Relaxed point defects in ScGeO3 (P-31m)

Each is one defect in a periodic cell, named by the atoms that it adds and removes. Nearby atoms may have rearranged, and its site needn't be the most stable one. Unless it was free, the lattice is the bulk crystal's, which may come from another functional.

One interstitial O atom (Ge16O49Sc16, charge +3, atomic moments summing to 0.9 μB), loosely relaxed in r2SCAN:
81
Lattice="-5.2346 -9.0666 0 -10.4692 0 0 0 0 -11.7993" pbc="T T T"
Sc -10.462 -5.992 -11.784
Sc -5.228 -3.074 -11.782
Sc -5.257 -6.087 -11.662
Sc -10.49 -2.98 -11.661
O -8.696 -5.992 -10.752
O -3.46 -3.075 -10.753
O -11.251 -7.635 -10.689
O -11.422 -4.537 -10.669
O -6.188 -4.529 -10.669
O -6.016 -1.431 -10.689
O -6.398 -7.566 -10.633
O -13.927 -6.019 -10.625
O -8.69 -3.049 -10.626
O -1.163 -1.5 -10.632
O -3.386 0.001 -10.56
Ge -7.876 -4.561 -10.048
Ge -2.641 -4.507 -10.048
O -8.233 -0.004 -10.031
Ge -5.21 0 -9.993
Ge -1.662 0.001 -9.872
O -14.76 -9.061 -9.663
O -1.311 -0.001 -8.117
Ge -9.997 -0.002 -7.807
Ge -7.817 -4.559 -7.662
Ge -13.052 -4.515 -7.661
Ge -5.169 -0.003 -7.599
O -14.699 -7.558 -7.154
O -9.466 -1.514 -7.155
O -9.522 -7.622 -7.012
O -12.203 -5.974 -7.043
O -7.002 -6.031 -7.018
O -9.5 -4.537 -7.034
O -4.266 -4.538 -7.034
O -6.968 -3.099 -7.043
O -1.767 -3.042 -7.018
O -4.288 -1.45 -7.011
O -6.862 -0.004 -7.028
Sc -5.2 -6.054 -5.967
Sc -10.434 -3.02 -5.967
Sc -12.995 -7.544 -5.88
Sc -10.455 -6.012 -5.943
Sc -5.22 -3.063 -5.943
Sc -7.761 -1.53 -5.88
Sc -7.883 -7.451 -5.756
Sc -2.648 -1.623 -5.755
O -6.022 -7.7 -4.94
O -11.257 -1.376 -4.936
O -11.236 -7.597 -4.801
O -13.913 -6.027 -4.799
O -6.144 -4.565 -4.807
O -11.379 -4.509 -4.807
O -8.677 -3.049 -4.801
O -6.002 -1.478 -4.8
O -8.728 -0.004 -4.818
O -8.688 -5.963 -4.729
O -3.454 -3.111 -4.731
O -3.482 -0.003 -4.726
Ge -13.053 -4.591 -4.16
Ge -7.817 -4.484 -4.159
Ge -10.39 -0.004 -4.166
Ge -5.199 -0.004 -4.172
Ge -13.111 -4.597 -1.767
Ge -7.876 -4.47 -1.769
Ge -5.346 0 -1.789
Ge -10.439 0 -1.714
O -9.715 -7.624 -1.157
O -6.966 -5.927 -1.204
O -12.2 -3.138 -1.206
O -4.48 -1.442 -1.155
O -1.706 0 -1.238
O -12.242 -6.031 -1.122
O -4.303 -4.601 -1.086
O -9.537 -4.466 -1.086
O -7.006 -3.036 -1.126
O -7.011 0 -1.135
O -14.877 -7.679 -0.919
O -9.643 -1.387 -0.918
Sc -7.899 -7.451 -0.321
Sc -2.664 -1.616 -0.321
Sc -13.034 -7.496 -0.015
Sc -7.798 -1.572 -0.018

Sc in place of one Ge atom (Ge15O48Sc17, charge +1), loosely relaxed in r2SCAN:
80
Lattice="-5.2346 -9.0666 0 -10.4692 0 0 0 0 -11.7993" pbc="T T T"
Sc -13.074 -7.572 -11.744
Sc -7.844 -7.539 -11.745
Sc -5.252 -6.042 -11.744
Sc -10.487 -3.025 -11.745
Sc -7.84 -1.496 -11.745
Sc -2.61 -1.529 -11.746
O -11.288 -7.595 -10.672
O -8.717 -5.981 -10.671
O -11.402 -4.56 -10.673
O -6.168 -4.508 -10.673
O -3.482 -3.087 -10.672
O -6.054 -1.474 -10.671
O -6.104 -7.561 -10.649
O -13.934 -6.005 -10.645
O -8.699 -3.063 -10.646
O -0.87 -1.508 -10.648
O -8.73 0 -10.649
O -3.538 0 -10.648
Ge -7.854 -4.531 -10.079
Ge -2.619 -4.536 -10.079
Ge -5.231 -0.001 -10.079
Sc 0 -0.001 -9.727
Ge -7.844 -4.545 -7.695
Ge -2.609 -4.52 -7.695
Ge -5.247 0.001 -7.695
O -4.398 -7.617 -7.174
O -9.634 -1.446 -7.173
O -1.67 0 -7.172
O -7.006 -5.999 -7.057
O -1.77 -3.066 -7.059
O -6.925 0 -7.056
O -9.648 -7.602 -7.049
O -12.23 -5.975 -7.048
O -9.527 -4.554 -7.046
O -4.293 -4.512 -7.046
O -6.995 -3.09 -7.05
O -4.414 -1.463 -7.047
Ge -5.233 -9.065 -6.514
Sc -13.052 -7.515 -5.994
Sc -7.903 -7.546 -5.994
Sc -5.217 -5.994 -5.994
Sc -10.451 -3.071 -5.994
Sc -7.818 -1.55 -5.995
Sc -2.668 -1.52 -5.994
Sc -10.469 -6.044 -5.873
Sc -5.234 -3.022 -5.873
O -5.979 -7.774 -4.987
O -11.215 -1.294 -4.985
O -8.975 0 -4.987
O -11.337 -7.62 -4.805
O -13.928 -5.993 -4.827
O -8.669 -6.01 -4.803
O -6.166 -4.562 -4.806
O -11.401 -4.503 -4.806
O -8.693 -3.074 -4.828
O -3.433 -3.057 -4.805
O -6.103 -1.446 -4.804
O -3.551 0.001 -4.83
Ge -7.855 -4.529 -4.157
Ge -2.62 -4.538 -4.157
Ge -5.23 0 -4.157
Ge -10.469 -0.001 -3.905
Ge -13.088 -4.539 -1.737
Ge -7.853 -4.529 -1.737
Ge -5.228 0 -1.737
Ge -10.468 0 -1.493
O -9.613 -7.61 -1.135
O -4.373 -7.576 -1.127
O -12.254 -6.004 -1.134
O -7.012 -5.989 -1.125
O -9.539 -4.521 -1.131
O -4.305 -4.548 -1.131
O -7.018 -3.063 -1.135
O -1.777 -3.079 -1.126
O -9.609 -1.491 -1.126
O -4.379 -1.457 -1.133
O -6.913 -0.001 -1.124
O -1.719 -0.001 -1.125
Sc -10.469 -6.045 -0.047
Sc -5.234 -3.023 -0.047

Sc in place of one Ge atom (Ge15O48Sc17, charge -1), loosely relaxed in r2SCAN:
80
Lattice="-5.2346 -9.0666 0 -10.4692 0 0 0 0 -11.7993" pbc="T T T"
Sc -13.038 -7.564 -11.75
Sc -7.804 -1.502 -11.75
Sc -7.869 -7.509 -11.75
Sc -5.266 -6.006 -11.749
Sc -10.499 -3.06 -11.749
Sc -2.634 -1.557 -11.749
O -11.24 -7.589 -10.695
O -13.934 -6.004 -10.665
O -8.745 -5.941 -10.693
O -11.422 -4.603 -10.696
O -6.188 -4.463 -10.696
O -8.699 -3.063 -10.666
O -3.51 -3.126 -10.694
O -6.006 -1.478 -10.694
O -3.538 0 -10.666
O -6.224 -7.35 -10.603
O -11.459 -1.716 -10.603
O -8.49 0 -10.605
Sc -0.001 0 -10.565
Ge -7.859 -4.521 -10.054
Ge -2.625 -4.546 -10.054
Ge -5.22 0 -10.056
Ge -10.467 0 -7.803
Ge -13.083 -4.53 -7.647
Ge -7.849 -4.536 -7.648
Ge -5.236 0 -7.646
O -9.628 -7.604 -7.033
O -12.241 -5.992 -7.031
O -7.01 -5.993 -7.026
O -9.535 -4.537 -7.029
O -4.301 -4.531 -7.029
O -7.005 -3.073 -7.033
O -1.774 -3.073 -7.027
O -4.394 -1.462 -7.031
O -6.917 -0.001 -7.023
O -4.401 -7.625 -6.94
O -9.637 -1.441 -6.937
O -1.66 -0.001 -6.935
Sc -13.102 -7.558 -5.916
Sc -7.841 -7.57 -5.916
Sc -5.227 -6.06 -5.916
Sc -10.469 -6.044 -5.893
Sc -10.461 -3.008 -5.915
Sc -5.234 -3.023 -5.894
Sc -7.867 -1.51 -5.915
Sc -2.607 -1.497 -5.916
O -11.31 -7.604 -4.779
O -13.926 -5.991 -4.78
O -8.696 -5.996 -4.778
O -11.4 -4.535 -4.781
O -6.165 -4.532 -4.781
O -8.691 -3.078 -4.781
O -3.461 -3.072 -4.779
O -6.076 -1.464 -4.777
O -3.554 0 -4.783
O -6.09 -7.582 -4.703
O -11.325 -1.486 -4.701
O -8.756 0 -4.705
Ge -7.849 -4.538 -4.161
Ge -2.615 -4.53 -4.162
Ge -5.239 -0.001 -4.161
Ge 0 -0.001 -4.201
Ge -13.087 -4.537 -1.771
Ge -7.853 -4.529 -1.771
Ge -5.23 0 -1.772
Ge 0.001 0 -1.77
O -9.613 -7.606 -1.172
O -12.25 -6.005 -1.17
O -9.543 -4.523 -1.168
O -4.308 -4.544 -1.168
O -7.015 -3.061 -1.171
O -4.379 -1.46 -1.17
O -7.015 -5.983 -1.146
O -1.78 -3.082 -1.146
O -6.908 0 -1.146
O -4.436 -7.682 -0.936
O -9.671 -1.383 -0.933
O -1.594 0 -0.929
Sc -10.469 -6.045 -0.084
Sc -5.235 -3.023 -0.084

Sc in place of one O atom (Ge16O47Sc17, charge +1), loosely relaxed in r2SCAN:
80
Lattice="-5.2346 -9.0666 0 -10.4692 0 0 0 0 -11.7993" pbc="T T T"
Sc -5.199 -6.06 -11.756
Sc -10.394 -3.004 -11.766
Sc -7.773 -7.558 -11.712
Sc -10.401 -6.051 -11.708
Sc -2.496 -1.49 -11.746
O -5.97 -7.61 -10.699
O -6.092 -4.524 -10.661
O -3.396 -3.078 -10.675
O -8.592 -3.03 -10.7
O -6.046 -1.477 -10.725
O -11.136 -1.385 -10.718
O -8.629 -5.98 -10.624
O -11.351 -4.523 -10.635
O -3.504 -0.015 -10.649
O -11.398 -7.633 -10.487
O -13.784 -6.155 -10.457
Ge -15.303 -9.003 -10.175
Ge -5.188 -0.057 -10.066
Ge -13.031 -4.513 -10.028
Ge -7.782 -4.496 -10.046
Sc -13.261 -7.668 -8.845
Ge -0.249 -0.109 -7.759
Ge -7.907 -4.547 -7.657
Ge -5.232 -0.061 -7.662
Ge -2.684 -4.496 -7.64
O -12.275 -8.971 -7.292
O -12.387 -6.121 -7.25
O -14.759 -7.63 -7.226
O -7.085 -6.031 -7.063
O -9.603 -4.556 -7.065
O -9.707 -7.638 -7.04
O -4.365 -4.531 -7.038
O -7.067 -3.087 -7.028
O -1.844 -3.083 -6.98
O -9.728 -1.494 -6.966
O -4.493 -1.514 -6.969
O -1.925 -0.058 -6.905
Sc -10.534 -6.068 -5.979
Sc -5.3 -6.092 -6.026
Sc -7.951 -1.536 -5.971
Sc -7.929 -7.59 -5.872
Sc -10.522 -3.04 -5.882
Sc -5.326 -3.055 -5.839
Sc -2.701 -1.536 -5.805
Sc -13.18 -7.573 -5.746
O -6.07 -7.644 -4.863
O -11.527 -4.623 -4.871
O -11.375 -7.628 -4.79
O -8.813 -5.997 -4.793
O -3.548 -6.011 -4.774
O -6.237 -4.616 -4.816
O -8.731 -3.092 -4.782
O -6.179 -1.417 -4.813
O -8.836 -0.036 -4.766
O -3.579 -3.117 -4.697
O -0.91 -1.525 -4.697
O -3.611 -0.002 -4.719
Ge -7.916 -4.574 -4.173
Ge -0.066 -0.04 -4.169
Ge -2.692 -4.561 -4.139
Ge -5.295 -0.01 -4.141
Ge -7.811 -4.589 -1.753
Ge -10.466 -0.004 -1.763
Ge -12.987 -4.498 -1.746
Ge -5.11 -0.016 -1.75
O -14.811 -7.613 -1.167
O -6.906 -3.122 -1.201
O -9.558 -1.441 -1.161
O -6.828 -0.015 -1.184
O -6.9 -9.049 -1.124
O -6.942 -6.015 -1.09
O -12.114 -5.949 -1.135
O -9.469 -4.557 -1.064
O -12.157 -3.049 -1.114
O -4.291 -1.479 -1.124
O -9.607 -7.626 -1.02
O -4.155 -4.601 -1.019
Sc -13.002 -7.55 -0.271
Sc -7.766 -1.566 -0.159
Sc -5.147 -3.038 -0.026

Sc in place of one O atom (Ge16O47Sc17, charge +3), loosely relaxed in r2SCAN:
80
Lattice="-5.2346 -9.0666 0 -10.4692 0 0 0 0 -11.7993" pbc="T T T"
Sc -5.193 -3.055 -11.78
Sc -10.52 -2.96 -11.702
Sc -2.625 -1.472 -11.695
O -11.396 -7.525 -10.762
O -13.914 -6.012 -10.76
O -8.863 -9.011 -10.696
O -6.076 -7.595 -10.729
O -8.724 -5.98 -10.711
O -11.406 -4.519 -10.687
O -6.179 -4.513 -10.682
O -3.483 -3.076 -10.637
O -0.853 -1.41 -10.639
O -8.589 -2.9 -10.39
O -6.404 -1.296 -10.377
Ge -15.478 -9.016 -10.237
Ge -10.522 -8.908 -10.062
Ge -13.096 -4.565 -10.075
Ge -7.846 -4.587 -10.058
Sc -7.852 -1.609 -8.722
Ge -5.314 -8.964 -7.797
Ge -10.419 -9.012 -7.684
Ge -7.889 -4.662 -7.689
Ge -13.099 -4.565 -7.682
O -7.145 -2.973 -7.319
O -9.445 -1.431 -7.296
O -6.996 -0.192 -7.293
O -12.249 -6.02 -7.052
O -9.547 -4.573 -7.052
O -4.322 -4.544 -7.069
O -1.781 -3.084 -7.105
O -4.413 -1.444 -7.093
O -6.928 -9.048 -7.01
O -9.632 -7.583 -6.999
O -4.415 -7.607 -6.994
O -7.002 -6.027 -7.017
Sc -13.121 -7.532 -5.956
Sc -10.488 -3.033 -6.033
Sc -5.224 -3.019 -6.003
Sc -2.612 -1.512 -5.975
Sc -7.854 -7.569 -5.858
Sc -10.499 -6.05 -5.864
Sc -5.235 -6.038 -5.884
Sc -7.88 -1.495 -5.638
O -11.343 -7.712 -4.875
O -6.247 -4.458 -4.907
O -3.501 -3.062 -4.866
O -11.243 -1.456 -4.917
O -14.038 -9.044 -4.751
O -13.908 -5.984 -4.794
O -8.728 -6.005 -4.755
O -11.413 -4.488 -4.832
O -8.733 -3.092 -4.809
O -6.064 -1.479 -4.798
O -3.531 -0.04 -4.789
O -6.09 -7.572 -4.736
Ge -5.28 -9.063 -4.179
Ge -7.88 -4.546 -4.174
Ge -2.628 -4.486 -4.207
Ge -5.204 -0.026 -4.17
Ge -10.433 -9.038 -1.765
Ge -7.84 -4.525 -1.766
Ge -2.624 -4.406 -1.796
Ge -0.071 -0.003 -1.78
O -12.215 -5.897 -1.254
O -12.152 -9.048 -1.183
O -9.641 -7.552 -1.17
O -14.872 -7.644 -1.138
O -7.013 -5.977 -1.142
O -4.299 -4.484 -1.131
O -6.983 -3.06 -1.139
O -1.776 -3 -1.083
O -9.642 -1.412 -1.091
O -1.736 -0.011 -1.136
O -9.463 -4.393 -1.018
O -4.488 -1.42 -0.989
Sc -13.047 -7.406 -0.245
Sc -7.831 -1.514 -0.247
Sc -10.451 -5.974 -0.065
Sc -7.847 -7.55 -0.023
Sc -5.25 -6.054 -0.014

Sc in place of one O atom (Ge16O47Sc17, charge +5), loosely relaxed in r2SCAN:
80
Lattice="-5.2346 -9.0666 0 -10.4692 0 0 0 0 -11.7993" pbc="T T T"
Sc -7.957 -7.584 -11.709
Sc -10.507 -2.961 -11.728
Sc -5.286 -6.151 -11.594
O -8.68 -3.027 -10.768
O -6.189 -1.612 -10.796
O -8.751 -5.959 -10.66
O -11.421 -4.574 -10.7
O -6.192 -4.572 -10.673
O -3.509 -3.107 -10.715
O -3.679 -0.077 -10.698
O -1.026 -1.508 -10.6
O -6.243 -7.677 -10.514
O -13.812 -6.194 -10.357
O -11.782 -7.935 -10.339
Ge -7.885 -4.487 -10.072
Ge -2.614 -4.486 -10.063
Ge -5.334 -0.248 -10.053
Ge -0.549 -0.101 -9.652
Sc -12.959 -7.393 -8.662
Ge -7.823 -4.468 -7.684
Ge -2.593 -4.364 -7.684
Ge -5.181 -0.076 -7.678
O -14.581 -7.534 -7.3
O -12.308 -6.042 -7.269
O -1.792 -0.043 -7.275
O -12.202 -8.852 -7.23
Ge -5.253 -8.945 -7.163
O -9.639 -7.616 -7.141
O -6.954 -5.961 -7.135
O -9.507 -4.494 -7.044
O -4.254 -4.463 -7.043
O -12.17 -3.012 -7.002
O -6.977 -3.025 -7.022
O -4.355 -1.474 -6.974
O -9.6 -1.37 -6.891
Sc -7.874 -7.532 -6.107
Sc -10.429 -6.026 -6.009
Sc -5.188 -5.949 -6.047
Sc -7.804 -1.538 -5.86
Sc -10.426 -3.047 -5.844
Sc -5.22 -2.994 -5.846
Sc -2.599 -1.509 -5.842
Sc -13.035 -7.556 -5.543
O -5.778 -7.93 -5.37
O -8.659 -6.037 -4.909
O -11.447 -4.605 -4.883
O -8.678 -8.981 -4.809
O -11.215 -7.56 -4.776
O -3.482 -5.965 -4.773
O -6.13 -4.603 -4.822
O -8.626 -3.093 -4.757
O -3.451 -3.043 -4.751
O -6.028 -1.337 -4.844
O -11.282 -1.497 -4.727
O -8.696 -0.037 -4.638
Ge -10.344 -9.013 -4.167
Ge -7.824 -4.61 -4.209
Ge -2.616 -4.504 -4.154
Ge -10.419 -0.068 -4.106
Ge -7.819 -4.703 -1.812
Ge -2.621 -4.526 -1.758
Ge -5.217 -0.034 -1.779
Ge -5.323 -9.044 -1.659
O -6.931 -3.218 -1.307
O -12.184 -5.989 -1.207
O -9.498 -4.494 -1.165
O -4.456 -1.541 -1.191
O -6.941 -0.029 -1.226
O -7.006 -9.053 -1.114
O -6.993 -6.107 -1.063
O -12.246 -3.084 -1.128
O -9.778 -7.641 -0.979
O -4.22 -4.752 -0.972
O -9.671 -1.398 -1.032
O -14.866 -7.73 -0.871
Sc -12.973 -7.503 -0.274
Sc -7.768 -1.723 -0.347
Sc -10.396 -5.904 -0.104
Sc -5.225 -3.161 -0.06
Sc -2.709 -1.539 -0.092

Sc in place of one O atom (Ge16O47Sc17, charge +2, atomic moments summing to 0.7 μB), loosely relaxed in r2SCAN:
80
Lattice="-5.2346 -9.0666 0 -10.4692 0 0 0 0 -11.7993" pbc="T T T"
Sc -10.428 -3.011 -11.764
Sc -2.541 -1.506 -11.755
Sc -7.804 -7.574 -11.696
Sc -5.224 -6.079 -11.723
Sc -10.41 -6.043 -11.724
O -6.023 -7.625 -10.652
O -6.119 -4.535 -10.663
O -3.429 -3.09 -10.677
O -8.616 -3.041 -10.717
O -6.093 -1.5 -10.737
O -11.21 -1.425 -10.702
O -3.55 -0.03 -10.653
O -8.663 -5.986 -10.62
O -11.37 -4.543 -10.645
O -11.484 -7.683 -10.488
O -13.797 -6.161 -10.45
Ge -15.387 -9.042 -10.17
Ge -5.23 -0.089 -10.065
Ge -13.046 -4.512 -10.032
Ge -7.808 -4.501 -10.049
Sc -13.193 -7.588 -8.795
Ge -7.886 -4.522 -7.658
Ge -5.237 -0.052 -7.666
Ge -0.119 -0.089 -7.749
Ge -2.674 -4.478 -7.64
O -12.27 -8.951 -7.259
O -14.764 -7.644 -7.183
O -12.401 -6.113 -7.228
O -9.68 -7.634 -7.064
O -7.048 -6.002 -7.069
O -9.583 -4.542 -7.061
O -4.35 -4.518 -7.032
O -7.047 -3.063 -7.024
O -1.809 -3.072 -6.997
O -9.688 -1.475 -6.97
O -4.451 -1.492 -6.989
O -1.758 -0.029 -6.976
Sc -10.507 -6.064 -5.991
Sc -5.28 -6.062 -5.995
Sc -7.889 -7.567 -5.932
Sc -10.501 -3.04 -5.874
Sc -7.918 -1.533 -5.938
Sc -2.659 -1.517 -5.858
Sc -5.295 -3.034 -5.848
Sc -13.156 -7.567 -5.676
O -6.064 -7.625 -4.858
O -11.501 -4.615 -4.877
O -8.803 -9.052 -4.777
O -11.337 -7.613 -4.783
O -8.775 -6.007 -4.827
O -3.53 -5.987 -4.757
O -6.214 -4.588 -4.81
O -8.713 -3.092 -4.778
O -6.141 -1.392 -4.825
O -3.528 -3.079 -4.734
O -0.894 -1.509 -4.723
O -8.83 -0.03 -4.74
Ge -10.474 -9.061 -4.154
Ge -7.897 -4.581 -4.179
Ge -0.069 -0.025 -4.163
Ge -2.667 -4.529 -4.148
Ge -7.832 -4.629 -1.761
Ge -5.135 -0.023 -1.751
Ge -0.029 -0.009 -1.759
Ge -13.02 -4.506 -1.747
O -6.932 -3.154 -1.217
O -6.86 -0.021 -1.183
O -6.926 -9.057 -1.109
O -14.834 -7.645 -1.112
O -12.156 -5.974 -1.145
O -6.963 -6.04 -1.076
O -9.494 -4.572 -1.076
O -12.185 -3.065 -1.11
O -4.333 -1.495 -1.13
O -9.584 -1.431 -1.129
O -9.646 -7.636 -1.003
O -4.184 -4.63 -1.017
Sc -13.012 -7.54 -0.269
Sc -7.769 -1.625 -0.201
Sc -5.166 -3.064 -0.032

Sc in place of one O atom (Ge16O47Sc17, charge +4, atomic moments summing to 0.6 μB), loosely relaxed in r2SCAN:
80
Lattice="-5.2346 -9.0666 0 -10.4692 0 0 0 0 -11.7993" pbc="T T T"
Sc -10.518 -2.955 -11.685
Sc -2.672 -1.474 -11.72
O -11.408 -7.505 -10.783
O -13.909 -6.024 -10.772
O -8.885 -9.003 -10.713
O -6.163 -7.549 -10.665
O -8.73 -5.968 -10.72
O -11.411 -4.51 -10.691
O -6.184 -4.501 -10.693
O -3.486 -3.087 -10.653
O -0.921 -1.421 -10.584
O -8.586 -2.878 -10.388
O -6.457 -1.241 -10.378
Ge -5.272 -8.992 -10.112
Ge -10.537 -8.878 -10.064
Ge -13.101 -4.572 -10.074
Ge -7.85 -4.579 -10.064
Sc -7.8 -1.641 -8.701
Ge -10.415 -9.014 -7.691
Ge -5.254 -8.997 -7.677
Ge -7.886 -4.676 -7.688
Ge -13.092 -4.572 -7.687
O -7.139 -2.988 -7.305
O -9.441 -1.429 -7.308
O -6.989 -0.204 -7.288
O -6.913 -9.059 -7.06
O -12.244 -6.026 -7.051
O -9.541 -4.572 -7.05
O -4.313 -4.553 -7.069
O -12.238 -3.095 -7.106
O -4.406 -1.445 -7.102
O -14.851 -7.594 -7.028
O -9.617 -7.591 -7.006
O -6.99 -6.037 -7.023
Sc -10.487 -3.055 -6.009
Sc -5.215 -3.024 -6.015
Sc -2.611 -1.526 -5.988
Sc -7.848 -7.57 -5.865
Sc -13.098 -7.53 -5.935
Sc -10.487 -6.06 -5.878
Sc -5.231 -6.029 -5.879
Sc -7.859 -1.506 -5.62
O -11.328 -7.721 -4.884
O -6.242 -4.462 -4.912
O -3.491 -3.062 -4.879
O -11.236 -1.447 -4.934
O -14.037 -9.049 -4.76
O -6.073 -7.59 -4.759
O -13.904 -5.988 -4.789
O -8.717 -6.019 -4.766
O -11.406 -4.499 -4.832
O -8.729 -3.097 -4.798
O -6.048 -1.487 -4.796
O -3.511 -0.048 -4.799
Ge -7.876 -4.559 -4.181
Ge -2.624 -4.485 -4.213
Ge -5.183 -0.033 -4.181
Ge -0.037 -0.003 -4.172
Ge -10.441 -9.033 -1.784
Ge -7.842 -4.539 -1.779
Ge -2.611 -4.384 -1.817
Ge -0.068 -0.004 -1.751
O -12.19 -5.869 -1.287
O -12.162 -9.043 -1.21
O -9.66 -7.539 -1.189
O -7.007 -5.985 -1.151
O -6.957 -3.078 -1.181
O -14.885 -7.665 -1.061
O -4.284 -4.507 -1.14
O -1.766 -2.981 -1.089
O -1.729 -0.006 -1.103
O -9.454 -4.365 -1.008
O -9.637 -1.365 -0.98
O -4.511 -1.42 -0.997
Sc -13.013 -7.368 -0.304
Sc -7.776 -1.551 -0.285
Sc -7.896 -7.536 -0.06
Sc -10.452 -5.949 -0.065
Sc -5.252 -6.051 0
Sc -5.178 -3.085 -0.013

Ge in place of one Sc atom (Ge17O48Sc15, charge +1), relaxed in r2SCAN:
80
Lattice="-5.2346 -9.0666 0 -10.4692 0 0 0 0 -11.7993" pbc="T T T"
O -8.779 -9.057 -10.687
O -14.007 -9.047 -10.694
O -11.322 -7.605 -10.686
O -5.997 -7.465 -10.732
O -8.684 -6.016 -10.693
O -3.624 -5.992 -10.733
O -6.086 -4.673 -10.736
O -11.459 -4.549 -10.705
O -8.65 -3.116 -10.705
O -3.483 -3.07 -10.691
O -6.074 -1.47 -10.685
O -0.827 -1.402 -10.703
Ge -5.215 -9.006 -10.074
Ge -7.811 -4.583 -10.073
Ge -2.68 -4.543 -10.072
Ge -5.235 0 -10.055
Ge -5.239 -9.055 -7.651
Ge -7.839 -4.535 -7.651
Ge -2.624 -4.543 -7.651
Ge -5.234 0.001 -7.644
O -9.628 -7.603 -7.033
O -4.39 -7.601 -7.039
O -12.244 -5.996 -7.039
O -7.007 -5.998 -7.037
O -9.526 -4.53 -7.042
O -4.307 -4.534 -7.035
O -12.245 -3.082 -7.045
O -7.007 -3.07 -7.041
O -9.635 -1.454 -7.044
O -4.389 -1.46 -7.032
O -6.92 -0.003 -7.029
O -1.687 0 -7.037
Sc -13.085 -7.557 -5.906
Sc -7.854 -7.557 -5.907
Sc -10.469 -6.041 -5.908
Sc -5.234 -6.044 -5.907
Sc -10.469 -3.022 -5.908
Sc -5.234 -3.02 -5.907
Sc -7.855 -1.512 -5.908
Sc -2.615 -1.513 -5.908
O -11.309 -7.603 -4.782
O -6.079 -7.602 -4.776
O -8.695 -5.996 -4.773
O -3.463 -5.999 -4.774
O -11.411 -4.53 -4.773
O -6.162 -4.533 -4.778
O -8.692 -3.083 -4.771
O -3.46 -3.072 -4.775
O -11.304 -1.455 -4.768
O -6.08 -1.46 -4.78
O -8.783 0 -4.776
O -3.549 -0.003 -4.784
Ge -5.231 -9.056 -4.16
Ge -7.845 -4.543 -4.161
Ge -2.629 -4.535 -4.161
Ge -5.235 0 -4.167
Ge -5.234 0.001 -1.761
Ge -5.255 -9.002 -1.74
Ge -2.661 -4.582 -1.742
Ge -7.787 -4.544 -1.742
O -12.16 -9.056 -1.13
O -6.932 -9.047 -1.122
O -9.614 -7.605 -1.132
O -4.472 -7.462 -1.081
O -12.257 -6.015 -1.12
O -6.847 -5.992 -1.079
O -4.384 -4.674 -1.075
O -9.477 -4.547 -1.109
O -6.985 -3.07 -1.123
O -1.818 -3.118 -1.111
O -4.398 -1.47 -1.13
O -9.644 -1.4 -1.111
Sc -13.085 -7.557 -0.004
Sc -7.852 -7.557 -0.007
Sc -10.468 -6.045 -0.014
Ge -5.236 -6.046 -0.007
Sc -10.469 -3.021 -0.004
Sc -5.234 -3.019 -0.005
Sc -7.852 -1.507 -0.014
Sc -2.618 -1.51 -0.013

Ge in place of one O atom (Ge17O47Sc16, charge +2), loosely relaxed in r2SCAN:
80
Lattice="-5.2346 -9.0666 0 -10.4692 0 0 0 0 -11.7993" pbc="T T T"
Sc -5.243 -6.069 -11.776
Sc -10.461 -3.012 -11.755
Sc -5.193 -3.049 -11.782
Sc -7.817 -7.57 -11.697
Sc -2.585 -1.506 -11.701
O -11.375 -7.623 -10.743
O -6.031 -7.625 -10.661
O -13.876 -6.048 -10.729
O -8.692 -5.971 -10.655
O -11.38 -4.564 -10.677
O -6.151 -4.536 -10.672
O -8.64 -3.028 -10.722
O -11.285 -1.47 -10.655
O -6.153 -1.455 -10.722
O -3.456 -3.1 -10.637
O -3.581 -0.004 -10.625
Ge -10.172 -0.024 -10.29
Ge -13.068 -4.571 -10.092
Ge -7.84 -4.499 -10.069
Ge -5.292 -0.01 -10.113
Ge -13.178 -7.621 -8.299
Ge -10.527 -0.109 -7.789
Ge -7.876 -4.541 -7.667
Ge -2.668 -4.545 -7.681
Ge -5.245 -0.013 -7.693
O -9.668 -7.625 -7.051
O -12.417 -6.17 -7.082
O -7.005 -6.002 -7.063
O -12.267 -3.126 -7.066
O -4.453 -1.476 -7.069
O -12.238 -8.909 -7.048
O -14.675 -7.685 -7.032
O -9.569 -4.584 -7.048
O -4.331 -4.563 -7.036
O -7.061 -3.063 -7.03
O -9.654 -1.484 -6.982
O -1.697 -0.031 -7.045
Sc -7.852 -7.579 -5.964
Sc -2.643 -1.535 -5.966
Sc -10.469 -6.085 -5.916
Sc -5.26 -6.051 -5.926
Sc -10.498 -3.069 -5.924
Sc -5.286 -3.033 -5.92
Sc -7.914 -1.553 -5.88
Sc -13.119 -7.582 -5.367
O -6.047 -7.657 -4.867
O -11.497 -4.609 -4.878
O -8.718 -6.032 -4.82
O -6.195 -4.561 -4.814
O -8.727 -3.117 -4.785
O -3.516 -3.053 -4.812
O -0.909 -1.541 -4.78
O -6.103 -1.412 -4.843
O -3.523 -0.022 -4.831
O -11.257 -7.62 -4.667
O -3.539 -5.956 -4.657
O -8.835 -0.093 -4.628
Ge -7.876 -4.581 -4.171
Ge -2.658 -4.462 -4.137
Ge -5.163 -0.054 -4.129
Ge -0.112 -0.077 -4.148
Ge -7.838 -4.602 -1.771
Ge -2.602 -4.459 -1.751
Ge -5.147 -0.027 -1.739
Ge -0.069 -0.013 -1.746
O -12.192 -5.953 -1.226
O -6.954 -3.124 -1.209
O -6.891 -0.01 -1.235
O -14.856 -7.648 -1.146
O -9.598 -7.621 -1.101
O -7.001 -6.034 -1.106
O -4.268 -4.553 -1.105
O -9.509 -4.52 -1.127
O -1.756 -3.041 -1.088
O -4.363 -1.487 -1.079
O -9.625 -1.431 -1.119
O -1.719 -0.006 -1.082
Sc -13.026 -7.486 -0.255
Sc -7.795 -1.599 -0.222
Sc -10.408 -6.036 -0.024
